Relaxed structures from a DFT study of the gas-phase abstraction SiH2Cl2 + CF3 → SiHCl2 + CHF3

They can include metastable forms and fragments. Learned potentials proposed many of the starting structures.

A free molecule (1 C and 3 F atoms, doublet), relaxed in ωB97X-D3(BJ):
4
pbc="F F F"
F 1.046 0.703 -0.118
C -0.148 0.205 0.157
F -0.058 -0.88 0.908
F -0.839 -0.027 -0.947

A free molecule (2 Cl, 1 H and 1 Si atoms, doublet), relaxed in ωB97X-D3(BJ):
4
pbc="F F F"
Cl -1.854 -0.117 -0.248
Si 0.176 -0.007 -0.467
H 0.601 1.384 -0.159
Cl 1.078 -1.26 0.874

A free molecule (1 C, 3 F and 1 H atoms, singlet), relaxed in ωB97X-D3(BJ):
5
pbc="F F F"
F -1.075 -0.571 0.513
C 0.039 -0.043 -0.014
H 0.759 -0.839 -0.266
F 0.573 0.804 0.878
F -0.295 0.65 -1.112
